Relaxed surfaces of ZnMg3O4 (I4/mmm)

Miller indices refer to the conventional cell with roughly a = 4.2 Å, c = 8.4 Å. A slab's termination, or an adsorbate's site, needn't be the most stable one. Unless it was free, the lattice is the bulk crystal's, which may come from another functional.

A (112) slab with H added as an adsorbate (1 H, 9 Mg, 12 O and 3 Zn atoms, net moment 0.8 μB), relaxed in r2SCAN with the first 14 atoms held:
25
Lattice="5.1739 0 0 0 5.9657 0 0 0 21.6728" pbc="T T F"
Zn 1.296 5.419 5.818
O 4.883 0.227 5.942
O 2.543 4.16 5.923
Mg 4.065 4.717 7.095
Mg 4.426 1.419 7.378
Mg 1.755 3.1 7.35
O 3.47 2.996 8.249
O 0.788 4.49 8.319
O 0.905 1.647 8.369
O 3.528 0.061 8.477
Mg 2.602 1.477 9.586
Zn 0.015 3.086 9.586
Mg 2.602 4.63 9.586
Mg 0.015 5.945 9.586
O 1.682 0.051 10.686
O 4.332 1.632 10.818
O 1.733 3.034 10.928
O 4.363 4.482 10.854
Mg 0.876 1.422 11.867
Mg 3.435 3.078 11.892
Mg 0.948 4.71 12.006
Zn 3.583 0.257 12.79
O 0.231 0.149 13.163
O 2.649 4.401 13.172
H 2.483 4.37 14.117

A (112) slab with H added as an adsorbate (1 H, 9 Mg, 12 O and 3 Zn atoms, net moment 1 μB), relaxed in r2SCAN with the first 14 atoms held:
25
Lattice="5.1739 0 0 0 5.9657 0 0 0 21.6728" pbc="T T F"
Zn 1.296 5.419 5.818
O 4.883 0.227 5.942
O 2.543 4.16 5.923
Mg 4.065 4.717 7.095
Mg 4.426 1.419 7.378
Mg 1.755 3.1 7.35
O 3.47 2.996 8.249
O 0.788 4.49 8.319
O 0.905 1.647 8.369
O 3.528 0.061 8.477
Mg 2.602 1.477 9.586
Zn 0.015 3.086 9.586
Mg 2.602 4.63 9.586
Mg 0.015 5.945 9.586
O 1.665 0.066 10.669
O 4.33 1.64 10.787
O 4.39 4.471 10.833
O 1.74 3.037 11.023
Mg 0.832 1.43 11.823
Mg 3.475 3.026 11.918
Mg 1.026 4.766 12.068
H 3.371 5.004 12.12
O 2.916 4.716 12.957
O 0.371 0.234 13.248
Zn 3.744 0.492 13.588

A (112) slab (9 Mg, 12 O and 3 Zn atoms), relaxed in r2SCAN with the first 14 atoms held:
24
Lattice="5.1739 0 0 0 5.9657 0 0 0 21.6728" pbc="T T F"
Zn 1.296 5.419 5.818
O 4.883 0.227 5.942
O 2.543 4.16 5.923
Mg 4.065 4.717 7.095
Mg 4.426 1.419 7.378
Mg 1.755 3.1 7.35
O 3.47 2.996 8.249
O 0.788 4.49 8.319
O 0.905 1.647 8.369
O 3.528 0.061 8.477
Mg 2.602 1.477 9.586
Zn 0.015 3.086 9.586
Mg 2.602 4.63 9.586
Mg 0.015 5.945 9.586
O 1.677 0.063 10.695
O 4.299 1.65 10.801
O 1.732 2.998 10.919
O 4.415 4.491 10.859
Mg 0.777 1.422 11.792
Mg 3.444 3.1 11.822
Mg 1.136 4.721 12.077
O 0.319 0.231 13.225
O 2.659 4.165 13.246
Zn 3.907 5.423 13.341
